Relaxed structures from a DFT study of SiH2(NEt2)2 adsorbed on hydroxylated rutile SnO2(110), with 4.7 terminal OH and 4.7 bridging OH per nm²

They can include metastable forms and reference structures, such as a clean host or a free molecule. Learned potentials proposed many of the starting structures, and made any amorphous part.

A slab (C8H54N2O144SiSn64), relaxed in r2SCAN+rVV10 with the first 120 atoms held:
273
Lattice="14.4465 0 0 -6.2327 11.8843 0 0 0 39" pbc="T T F"
H 0.838 0.036 5
H 3.671 1.522 5
H 6.503 3.007 5
H 9.336 4.493 5
H -2.278 5.978 5
H 0.554 7.464 5
H 3.387 8.949 5
H 6.22 10.435 5
O 3.061 0.913 5.441
O 5.893 2.398 5.441
O 8.726 3.884 5.441
O 11.559 5.369 5.441
O -0.056 6.855 5.441
O 2.777 8.341 5.441
O 5.61 9.826 5.441
O 8.442 11.312 5.441
H 6.735 0.909 5.69
H 9.567 2.395 5.69
H 12.4 3.88 5.69
H 0.786 5.366 5.69
H 3.618 6.851 5.69
H 6.451 8.337 5.69
H 9.283 9.822 5.69
H -2.331 11.308 5.69
O 7.166 0.102 6.104
O 9.998 1.588 6.104
O 12.831 3.073 6.104
O 1.217 4.559 6.104
O 4.049 6.045 6.104
O 6.882 7.53 6.104
O 9.714 9.016 6.104
O -1.9 10.501 6.104
O 12.438 0.378 7.237
O 0.824 1.863 7.237
O 3.657 3.349 7.237
O 6.489 4.834 7.237
O 9.322 6.32 7.237
O -2.292 7.805 7.237
O 0.54 9.291 7.237
O 3.373 10.776 7.237
Sn 2.862 1.425 7.388
Sn 5.695 2.911 7.388
Sn 8.527 4.396 7.388
Sn 11.36 5.882 7.388
Sn -0.254 7.367 7.388
Sn 2.579 8.853 7.388
Sn 5.411 10.338 7.388
Sn -6.203 11.824 7.388
Sn 8.659 0.7 7.462
Sn 11.492 2.186 7.462
Sn -0.122 3.671 7.462
Sn 2.71 5.157 7.462
Sn 5.543 6.643 7.462
Sn 8.376 8.128 7.462
Sn -3.239 9.614 7.462
Sn -0.406 11.099 7.462
O 4.888 1.021 7.633
O 7.72 2.507 7.633
O 10.553 3.992 7.633
O -1.061 5.478 7.633
O 1.771 6.963 7.633
O 4.604 8.449 7.633
O 7.436 9.934 7.633
O -4.178 11.42 7.633
O 10.134 1.334 8.742
O 12.967 2.819 8.742
O 1.353 4.305 8.742
O 4.185 5.79 8.742
O 7.018 7.276 8.742
O -4.596 8.761 8.742
O -1.764 10.247 8.742
O 1.069 11.732 8.742
O -0.041 0.077 9.446
O 2.792 1.563 9.446
O 5.624 3.049 9.446
O 8.457 4.534 9.446
O -3.157 6.02 9.446
O -0.325 7.505 9.446
O 2.508 8.991 9.446
O 5.34 10.476 9.446
O 5.207 0.401 10.71
Sn 1.419 0.737 10.744
O 8.039 1.887 10.71
Sn 4.252 2.223 10.744
O 10.872 3.372 10.71
Sn 7.084 3.708 10.744
O -0.742 4.858 10.71
Sn 9.917 5.194 10.744
O 2.09 6.343 10.71
Sn -1.697 6.679 10.744
O 4.923 7.829 10.71
Sn 1.135 8.165 10.744
O 7.755 9.314 10.71
Sn 3.968 9.65 10.744
O -3.859 10.8 10.71
Sn 6.8 11.136 10.744
Sn 10.062 1.473 10.799
Sn -1.552 2.958 10.799
Sn 1.28 4.444 10.799
Sn 4.113 5.929 10.799
Sn 6.946 7.415 10.799
Sn -4.668 8.9 10.799
Sn -1.836 10.386 10.799
Sn 0.997 11.871 10.799
O 12.08 1.068 10.854
O 0.466 2.554 10.854
O 3.299 4.039 10.854
O 6.131 5.525 10.854
O 8.964 7.01 10.854
O -2.65 8.496 10.854
O 0.182 9.981 10.854
O 3.015 11.467 10.854
O 2.861 1.431 12.051
O 5.694 2.916 12.051
O 8.526 4.402 12.051
O -3.088 5.887 12.051
O -0.255 7.373 12.051
O 2.577 8.858 12.051
O 5.41 10.344 12.051
O -6.204 11.829 12.051
O 7.189 0.064 12.844
O 10.022 1.55 12.845
O -1.592 3.036 12.845
O 1.24 4.52 12.845
O 4.074 6.006 12.846
O 6.905 7.491 12.846
O -4.708 8.977 12.845
O -1.877 10.463 12.845
O 12.417 0.426 14.042
O 0.803 1.911 14.043
O 3.636 3.397 14.042
O 6.469 4.883 14.044
O 9.301 6.367 14.043
O -2.313 7.853 14.043
O 0.52 9.339 14.042
O 3.352 10.824 14.043
Sn -0.011 0.021 14.098
Sn 2.821 1.507 14.096
Sn 5.654 2.993 14.098
Sn 8.486 4.478 14.098
Sn -3.127 5.963 14.097
Sn -0.295 7.449 14.097
Sn 2.538 8.934 14.097
Sn 5.37 10.42 14.098
Sn 8.631 0.756 14.15
O 4.844 1.093 14.187
Sn 11.465 2.243 14.15
O 7.677 2.578 14.187
Sn -0.15 3.728 14.152
O 10.509 4.064 14.188
Sn 2.683 5.213 14.151
O -1.105 5.549 14.187
Sn 5.516 6.699 14.155
O 1.728 7.035 14.186
Sn 8.348 8.184 14.151
O 4.561 8.52 14.187
Sn -3.266 9.67 14.152
O 7.393 10.006 14.187
Sn -0.434 11.155 14.151
O -4.221 11.492 14.186
O 10.093 1.415 15.447
O -1.522 2.9 15.45
O 1.311 4.386 15.45
O 9.808 8.84 15.449
O -1.804 10.327 15.448
O 1.027 11.814 15.448
O 4.143 5.87 15.451
O 6.978 7.359 15.453
O 14.362 0.157 16.154
O 2.749 1.646 16.152
O 5.583 3.129 16.155
O 8.416 4.617 16.156
O -3.198 6.1 16.154
O -0.364 7.584 16.153
O 2.466 9.068 16.154
O 5.302 10.553 16.155
O -3.901 10.871 17.246
O 5.165 0.469 17.263
O 7.996 1.955 17.262
O 10.831 3.438 17.265
O -0.787 4.925 17.263
O 2.046 6.41 17.264
O 4.88 7.894 17.261
O 7.716 9.382 17.274
Sn 1.392 0.791 17.432
Sn 4.224 2.275 17.432
Sn 7.059 3.761 17.438
Sn 9.894 5.248 17.433
Sn -1.722 6.734 17.433
Sn 1.109 8.218 17.435
Sn 3.942 9.701 17.433
Sn 6.774 11.188 17.438
Sn 7.189 0.064 17.505
Sn 10.022 1.546 17.501
Sn -1.592 3.035 17.507
Sn 1.24 4.521 17.507
Sn 4.073 6.006 17.508
Sn 6.906 7.492 17.511
Sn -4.706 8.981 17.505
Sn -1.877 10.465 17.506
O 2.994 11.508 17.649
O 12.061 1.112 17.66
O 0.445 2.599 17.66
O 3.277 4.083 17.665
O 6.112 5.569 17.655
O 8.947 7.057 17.674
O -2.67 8.54 17.654
O 0.16 10.025 17.659
O 2.886 1.387 18.791
O 5.714 2.873 18.791
O 8.567 4.351 18.789
O -3.059 5.847 18.795
O -0.231 7.33 18.793
O 2.602 8.815 18.793
O 5.434 10.299 18.793
O -6.178 11.791 18.793
H 3.319 0.578 19.201
H 6.149 2.075 19.216
H 8.997 3.538 19.196
H -2.628 5.036 19.204
H 0.199 6.52 19.203
H 3.03 8.005 19.205
H 5.86 9.488 19.207
H -5.74 10.986 19.204
O -4.86 9.537 19.448
O 7.004 0.573 19.453
O 9.817 2.04 19.45
O -1.794 3.546 19.46
O 1.026 5.031 19.456
O 3.862 6.516 19.456
O 6.691 8.004 19.456
O -2.091 10.971 19.454
H 9.163 1.458 19.867
H 12.033 2.942 19.894
H 0.407 4.423 19.884
H 3.258 5.896 19.891
H 6.113 7.367 19.9
H -2.736 10.378 19.866
H 0.173 11.846 19.906
H 9.049 8.91 19.951
H 6.539 5.245 20.588
H 3.997 3.692 20.821
H 8.715 7.16 20.854
H 7.434 3.016 21.109
H 10.33 4.818 21.142
H 9.656 3.28 21.642
H 10.303 7.042 21.625
H 2.591 4.355 21.671
Si 7.091 4.361 21.655
C 3.587 3.925 21.807
C 9.246 7.248 21.806
C 9.854 4.295 21.988
H 4.622 5.801 21.96
H 9.164 8.276 22.167
N 8.577 4.902 22.332
H 3.473 2.984 22.351
C 4.512 4.886 22.549
N 5.835 4.334 22.811
C 8.633 6.279 22.812
H 11.737 3.703 22.853
H 7.609 6.589 23.043
C 10.838 4.247 23.15
H 4.058 5.184 23.501
H 11.149 5.245 23.464
H 9.182 6.327 23.761
H 6.797 2.832 23.893
C 5.961 3.529 24.019
H 10.394 3.741 24.01
H 5.064 2.908 24.146
H 7.135 4.916 25.179
C 6.197 4.367 25.27
H 5.393 5.09 25.416
H 6.248 3.736 26.161

A slab (C8H54N2O144SiSn64), relaxed in r2SCAN+rVV10 with the first 120 atoms held:
273
Lattice="14.4465 0 0 -6.2327 11.8843 0 0 0 39" pbc="T T F"
H 0.838 0.036 5
H 3.671 1.522 5
H 6.503 3.007 5
H 9.336 4.493 5
H -2.278 5.978 5
H 0.554 7.464 5
H 3.387 8.949 5
H 6.22 10.435 5
O 3.061 0.913 5.441
O 5.893 2.398 5.441
O 8.726 3.884 5.441
O 11.559 5.369 5.441
O -0.056 6.855 5.441
O 2.777 8.341 5.441
O 5.61 9.826 5.441
O 8.442 11.312 5.441
H 6.735 0.909 5.69
H 9.567 2.395 5.69
H 12.4 3.88 5.69
H 0.786 5.366 5.69
H 3.618 6.851 5.69
H 6.451 8.337 5.69
H 9.283 9.822 5.69
H -2.331 11.308 5.69
O 7.166 0.102 6.104
O 9.998 1.588 6.104
O 12.831 3.073 6.104
O 1.217 4.559 6.104
O 4.049 6.045 6.104
O 6.882 7.53 6.104
O 9.714 9.016 6.104
O -1.9 10.501 6.104
O 12.438 0.378 7.237
O 0.824 1.863 7.237
O 3.657 3.349 7.237
O 6.489 4.834 7.237
O 9.322 6.32 7.237
O -2.292 7.805 7.237
O 0.54 9.291 7.237
O 3.373 10.776 7.237
Sn 2.862 1.425 7.388
Sn 5.695 2.911 7.388
Sn 8.527 4.396 7.388
Sn 11.36 5.882 7.388
Sn -0.254 7.367 7.388
Sn 2.579 8.853 7.388
Sn 5.411 10.338 7.388
Sn -6.203 11.824 7.388
Sn 8.659 0.7 7.462
Sn 11.492 2.186 7.462
Sn -0.122 3.671 7.462
Sn 2.71 5.157 7.462
Sn 5.543 6.643 7.462
Sn 8.376 8.128 7.462
Sn -3.239 9.614 7.462
Sn -0.406 11.099 7.462
O 4.888 1.021 7.633
O 7.72 2.507 7.633
O 10.553 3.992 7.633
O -1.061 5.478 7.633
O 1.771 6.963 7.633
O 4.604 8.449 7.633
O 7.436 9.934 7.633
O -4.178 11.42 7.633
O 10.134 1.334 8.742
O 12.967 2.819 8.742
O 1.353 4.305 8.742
O 4.185 5.79 8.742
O 7.018 7.276 8.742
O -4.596 8.761 8.742
O -1.764 10.247 8.742
O 1.069 11.732 8.742
O -0.041 0.077 9.446
O 2.792 1.563 9.446
O 5.624 3.049 9.446
O 8.457 4.534 9.446
O -3.157 6.02 9.446
O -0.325 7.505 9.446
O 2.508 8.991 9.446
O 5.34 10.476 9.446
O 5.207 0.401 10.71
Sn 1.419 0.737 10.744
O 8.039 1.887 10.71
Sn 4.252 2.223 10.744
O 10.872 3.372 10.71
Sn 7.084 3.708 10.744
O -0.742 4.858 10.71
Sn 9.917 5.194 10.744
O 2.09 6.343 10.71
Sn -1.697 6.679 10.744
O 4.923 7.829 10.71
Sn 1.135 8.165 10.744
O 7.755 9.314 10.71
Sn 3.968 9.65 10.744
O -3.859 10.8 10.71
Sn 6.8 11.136 10.744
Sn 10.062 1.473 10.799
Sn -1.552 2.958 10.799
Sn 1.28 4.444 10.799
Sn 4.113 5.929 10.799
Sn 6.946 7.415 10.799
Sn -4.668 8.9 10.799
Sn -1.836 10.386 10.799
Sn 0.997 11.871 10.799
O 12.08 1.068 10.854
O 0.466 2.554 10.854
O 3.299 4.039 10.854
O 6.131 5.525 10.854
O 8.964 7.01 10.854
O -2.65 8.496 10.854
O 0.182 9.981 10.854
O 3.015 11.467 10.854
O 2.861 1.431 12.051
O 5.694 2.916 12.051
O 8.526 4.402 12.051
O -3.088 5.887 12.051
O -0.255 7.373 12.051
O 2.577 8.858 12.051
O 5.41 10.344 12.051
O -6.204 11.829 12.051
O 7.195 0.055 12.843
O 10.031 1.543 12.848
O 12.853 3.03 12.845
O 1.241 4.524 12.842
O 4.07 6.009 12.845
O 6.906 7.495 12.844
O 9.734 8.972 12.843
O -1.871 10.457 12.841
O 3.636 3.396 14.039
O 6.469 4.884 14.029
O -2.315 7.853 14.04
O 3.352 10.823 14.043
Sn -0.008 0.024 14.095
O 12.416 0.426 14.055
Sn 8.634 0.754 14.144
Sn 2.83 1.507 14.106
O 0.811 1.912 14.052
Sn 5.658 2.99 14.097
Sn -0.148 3.728 14.143
Sn 8.479 4.471 14.11
Sn 11.316 5.961 14.095
O 9.295 6.362 14.062
Sn 5.516 6.696 14.15
Sn -0.296 7.446 14.095
Sn 2.541 8.931 14.097
O 0.521 9.339 14.051
Sn -3.269 9.669 14.137
Sn 5.371 10.419 14.098
Sn -0.427 11.156 14.146
O 4.848 1.085 14.171
Sn 11.462 2.243 14.161
O 7.684 2.57 14.169
O 10.505 4.062 14.188
Sn 2.686 5.211 14.154
O -1.108 5.548 14.18
O 1.728 7.035 14.19
Sn 8.345 8.184 14.154
O 4.562 8.52 14.186
O 7.394 10.009 14.188
O -4.218 11.492 14.185
O -1.513 2.898 15.443
O 1.304 4.391 15.442
O 6.97 7.366 15.447
O -4.637 8.853 15.448
O -1.811 10.335 15.432
O 10.074 1.414 15.461
O 4.145 5.875 15.452
O 1.028 11.833 15.458
O 5.615 3.097 16.126
O 11.242 6.101 16.148
O -0.371 7.574 16.149
O -0.062 0.149 16.151
O 2.794 1.63 16.173
O 8.389 4.556 16.18
O 2.474 9.079 16.154
O 5.292 10.558 16.159
O 10.837 3.442 17.214
O 5.186 0.45 17.322
O -0.783 4.926 17.258
O 2.051 6.415 17.264
O 4.874 7.9 17.282
O 7.715 9.383 17.258
O -3.889 10.866 17.293
Sn 1.407 0.798 17.427
O 7.996 1.912 17.442
Sn 9.877 5.236 17.415
Sn -1.729 6.724 17.429
Sn 1.113 8.207 17.419
Sn 3.942 9.701 17.445
Sn 6.784 11.189 17.424
Sn 7.189 0.045 17.519
Sn 10.041 1.549 17.516
Sn 4.269 2.299 17.472
Sn -1.589 3.037 17.498
Sn 7.015 3.742 17.512
Sn 1.238 4.526 17.498
Sn 4.08 5.996 17.515
Sn 6.903 7.499 17.503
Sn 9.738 8.972 17.506
Sn -1.875 10.444 17.467
O 12.076 1.108 17.625
O 3.249 4.093 17.634
O 8.941 7.051 17.642
O 0.162 10.005 17.597
O 0.45 2.599 17.655
O 6.118 5.601 17.653
O -2.672 8.533 17.654
O 2.988 11.509 17.725
O 2.882 1.383 18.812
O 5.655 2.961 18.759
O 8.571 4.373 18.818
O 11.378 5.834 18.78
O -0.235 7.335 18.788
O 2.593 8.815 18.797
O 5.446 10.306 18.793
O -6.168 11.787 18.786
H 3.301 0.58 19.211
H 9.045 3.587 19.211
H -2.633 5.023 19.185
H 0.195 6.53 19.203
H 3.021 8.008 19.209
H 5.88 9.5 19.206
H -5.74 10.979 19.197
O 10.062 2.141 19.446
O -1.805 3.535 19.446
O 1.037 5.028 19.457
O 3.857 6.494 19.471
O 6.719 8.015 19.461
O -4.92 9.462 19.458
O -1.978 10.894 19.454
O 0.538 11.852 19.617
H -0.309 11.334 19.684
H 11.956 2.956 19.821
H 0.41 4.427 19.883
H 3.197 5.91 19.872
H 6.101 7.41 19.893
H 8.881 8.867 19.867
H -2.488 10.233 19.941
H 9.432 1.638 19.991
H 5.818 2.521 20.36
H 8.025 1.654 20.622
H 3.607 3.521 20.601
H 4.281 11.45 20.89
Si 7.062 0.659 21.219
H 4.158 1.123 21.259
N 5.892 2.25 21.373
H 1.06 9.439 21.519
C 3.568 3.164 21.633
H 7.531 3.505 21.578
C 4.505 1.985 21.831
H 2.542 2.853 21.834
H 5.99 4.316 21.788
H -0.3 11.701 21.756
H 2.778 9.319 21.88
C 6.545 3.409 22.038
C 4.446 11.637 21.953
H 11.638 0.265 22.061
H 9.581 1.594 22.086
N 8.215 0.051 22.35
H 3.802 3.997 22.298
C 1.792 9.437 22.33
C 9.552 0.598 22.537
H 4.524 10.671 22.457
H 4.54 1.666 22.874
H 1.592 8.57 22.966
C 1.697 10.731 23.135
C 6.675 3.235 23.538
H 9.728 0.749 23.611
H 0.691 10.807 23.558
H 7.184 2.299 23.778
H 5.705 3.239 24.038
H 7.261 4.057 23.95
H 2.391 10.699 23.982

A slab (C8H54N2O144SiSn64), relaxed in r2SCAN+rVV10 with the first 120 atoms held:
273
Lattice="14.4465 0 0 -6.2327 11.8843 0 0 0 39" pbc="T T F"
H 0.838 0.036 5
H 3.671 1.522 5
H 6.503 3.007 5
H 9.336 4.493 5
H -2.278 5.978 5
H 0.554 7.464 5
H 3.387 8.949 5
H 6.22 10.435 5
O 3.061 0.913 5.441
O 5.893 2.398 5.441
O 8.726 3.884 5.441
O 11.559 5.369 5.441
O -0.056 6.855 5.441
O 2.777 8.341 5.441
O 5.61 9.826 5.441
O 8.442 11.312 5.441
H 6.735 0.909 5.69
H 9.567 2.395 5.69
H 12.4 3.88 5.69
H 0.786 5.366 5.69
H 3.618 6.851 5.69
H 6.451 8.337 5.69
H 9.283 9.822 5.69
H -2.331 11.308 5.69
O 7.166 0.102 6.104
O 9.998 1.588 6.104
O 12.831 3.073 6.104
O 1.217 4.559 6.104
O 4.049 6.045 6.104
O 6.882 7.53 6.104
O 9.714 9.016 6.104
O -1.9 10.501 6.104
O 12.438 0.378 7.237
O 0.824 1.863 7.237
O 3.657 3.349 7.237
O 6.489 4.834 7.237
O 9.322 6.32 7.237
O -2.292 7.805 7.237
O 0.54 9.291 7.237
O 3.373 10.776 7.237
Sn 2.862 1.425 7.388
Sn 5.695 2.911 7.388
Sn 8.527 4.396 7.388
Sn 11.36 5.882 7.388
Sn -0.254 7.367 7.388
Sn 2.579 8.853 7.388
Sn 5.411 10.338 7.388
Sn -6.203 11.824 7.388
Sn 8.659 0.7 7.462
Sn 11.492 2.186 7.462
Sn -0.122 3.671 7.462
Sn 2.71 5.157 7.462
Sn 5.543 6.643 7.462
Sn 8.376 8.128 7.462
Sn -3.239 9.614 7.462
Sn -0.406 11.099 7.462
O 4.888 1.021 7.633
O 7.72 2.507 7.633
O 10.553 3.992 7.633
O -1.061 5.478 7.633
O 1.771 6.963 7.633
O 4.604 8.449 7.633
O 7.436 9.934 7.633
O -4.178 11.42 7.633
O 10.134 1.334 8.742
O 12.967 2.819 8.742
O 1.353 4.305 8.742
O 4.185 5.79 8.742
O 7.018 7.276 8.742
O -4.596 8.761 8.742
O -1.764 10.247 8.742
O 1.069 11.732 8.742
O -0.041 0.077 9.446
O 2.792 1.563 9.446
O 5.624 3.049 9.446
O 8.457 4.534 9.446
O -3.157 6.02 9.446
O -0.325 7.505 9.446
O 2.508 8.991 9.446
O 5.34 10.476 9.446
O 5.207 0.401 10.71
Sn 1.419 0.737 10.744
O 8.039 1.887 10.71
Sn 4.252 2.223 10.744
O 10.872 3.372 10.71
Sn 7.084 3.708 10.744
O -0.742 4.858 10.71
Sn 9.917 5.194 10.744
O 2.09 6.343 10.71
Sn -1.697 6.679 10.744
O 4.923 7.829 10.71
Sn 1.135 8.165 10.744
O 7.755 9.314 10.71
Sn 3.968 9.65 10.744
O -3.859 10.8 10.71
Sn 6.8 11.136 10.744
Sn 10.062 1.473 10.799
Sn -1.552 2.958 10.799
Sn 1.28 4.444 10.799
Sn 4.113 5.929 10.799
Sn 6.946 7.415 10.799
Sn -4.668 8.9 10.799
Sn -1.836 10.386 10.799
Sn 0.997 11.871 10.799
O 12.08 1.068 10.854
O 0.466 2.554 10.854
O 3.299 4.039 10.854
O 6.131 5.525 10.854
O 8.964 7.01 10.854
O -2.65 8.496 10.854
O 0.182 9.981 10.854
O 3.015 11.467 10.854
O 2.861 1.431 12.051
O 5.694 2.916 12.051
O 8.526 4.402 12.051
O -3.088 5.887 12.051
O -0.255 7.373 12.051
O 2.577 8.858 12.051
O 5.41 10.344 12.051
O -6.204 11.829 12.051
O 7.195 0.056 12.845
O 10.029 1.542 12.849
O 12.852 3.029 12.845
O 1.241 4.524 12.841
O 4.071 6.009 12.844
O 6.906 7.496 12.844
O 9.734 8.973 12.843
O -1.869 10.457 12.842
O 3.636 3.396 14.038
O 6.47 4.885 14.029
O -2.315 7.854 14.04
O 3.352 10.823 14.044
Sn -0.008 0.025 14.095
O 12.416 0.426 14.055
Sn 8.632 0.754 14.149
Sn 2.83 1.507 14.106
O 0.812 1.912 14.051
Sn 5.658 2.99 14.096
Sn -0.149 3.728 14.142
Sn 8.48 4.471 14.108
Sn 11.316 5.962 14.095
O 9.295 6.363 14.061
Sn 5.517 6.697 14.148
Sn -0.296 7.446 14.094
Sn 2.541 8.932 14.098
O 0.522 9.339 14.052
Sn -3.268 9.67 14.136
Sn 5.37 10.419 14.098
O 4.848 1.085 14.172
Sn 11.461 2.243 14.161
O 7.683 2.571 14.172
O 10.505 4.062 14.187
Sn 2.685 5.212 14.152
O -1.108 5.548 14.18
O 1.728 7.036 14.19
Sn 8.346 8.185 14.154
O 4.562 8.52 14.186
O 7.393 10.009 14.189
Sn -0.426 11.157 14.15
O -4.218 11.492 14.185
O -1.513 2.898 15.442
O 1.304 4.391 15.44
O 4.146 5.876 15.449
O 6.971 7.365 15.447
O -4.636 8.852 15.447
O -1.812 10.337 15.434
O 10.073 1.415 15.464
O 1.028 11.834 15.466
O 5.614 3.096 16.125
O 11.242 6.102 16.147
O -0.371 7.575 16.148
O -0.062 0.151 16.151
O 2.796 1.629 16.174
O 8.392 4.557 16.177
O 2.474 9.08 16.156
O 5.29 10.56 16.158
O 10.837 3.444 17.21
O 5.187 0.452 17.331
O -0.782 4.927 17.255
O 2.051 6.416 17.261
O 4.875 7.9 17.282
O 7.716 9.383 17.256
O -3.891 10.867 17.29
Sn 1.408 0.8 17.428
O 7.996 1.91 17.45
Sn 9.879 5.237 17.415
Sn -1.729 6.725 17.428
Sn 1.113 8.207 17.419
Sn 3.943 9.702 17.446
Sn 6.785 11.19 17.422
Sn 7.188 0.042 17.534
Sn 10.041 1.552 17.519
Sn 4.268 2.301 17.476
Sn -1.589 3.038 17.496
Sn 7.018 3.742 17.502
Sn 1.238 4.526 17.496
Sn 4.08 5.996 17.51
Sn 6.904 7.499 17.503
Sn 9.738 8.972 17.505
Sn -1.878 10.446 17.469
O 12.076 1.109 17.626
O 3.25 4.094 17.627
O 8.941 7.052 17.642
O 0.16 10.004 17.597
O 0.449 2.6 17.653
O 6.119 5.6 17.656
O -2.672 8.534 17.652
O 2.99 11.509 17.735
O 2.881 1.389 18.814
O 5.661 2.967 18.755
O 8.57 4.372 18.816
O 11.379 5.835 18.78
O -0.235 7.333 18.786
O 2.594 8.814 18.797
O 5.451 10.304 18.789
O -6.169 11.788 18.786
H 3.299 0.588 19.219
H 9.05 3.585 19.203
H -2.63 5.023 19.183
H 0.195 6.527 19.2
H 3.023 8.006 19.206
H 5.884 9.499 19.205
H -5.74 10.98 19.196
O 10.067 2.163 19.446
O -1.805 3.54 19.443
O 1.037 5.028 19.454
O 3.855 6.491 19.466
O 6.724 8.013 19.463
O -4.92 9.461 19.457
O -1.995 10.894 19.454
O 0.525 11.829 19.638
H -0.331 11.325 19.693
H 11.953 2.964 19.817
H 0.41 4.426 19.88
H 3.197 5.902 19.863
H 6.105 7.41 19.898
H 8.881 8.866 19.865
H -2.514 10.235 19.935
H 9.46 1.643 20.004
H 5.942 2.558 20.319
H 8.118 1.493 20.634
H 5.961 4.947 20.635
H 3.738 11.304 20.625
Si 7.035 0.647 21.25
H 4.204 1.336 21.326
N 6.029 2.322 21.343
H 4.068 3.083 21.454
H 7.789 3.409 21.493
C 6.165 4.803 21.698
C 4.069 11.261 21.665
H 5.138 11.486 21.685
H -0.408 11.775 21.734
C 4.623 2.215 21.818
C 6.797 3.445 21.946
H 6.851 5.588 22.022
H 3.928 10.234 22.011
H 9.686 1.379 22.159
H 5.228 4.933 22.242
N 8.073 0.086 22.511
C 9.51 0.361 22.518
H 6.923 3.243 23.011
H 0.447 10.609 23.235
C 4.503 2.071 23.32
H 9.874 0.343 23.55
H 2.116 10.141 23.504
C 1.428 10.997 23.516
H 3.46 1.899 23.585
H 5.088 1.221 23.674
H 4.836 2.965 23.849
C 1.358 11.571 24.927
H 6.872 0.506 24.973
H 8.557 0.073 25.256
H 1.049 10.803 25.64
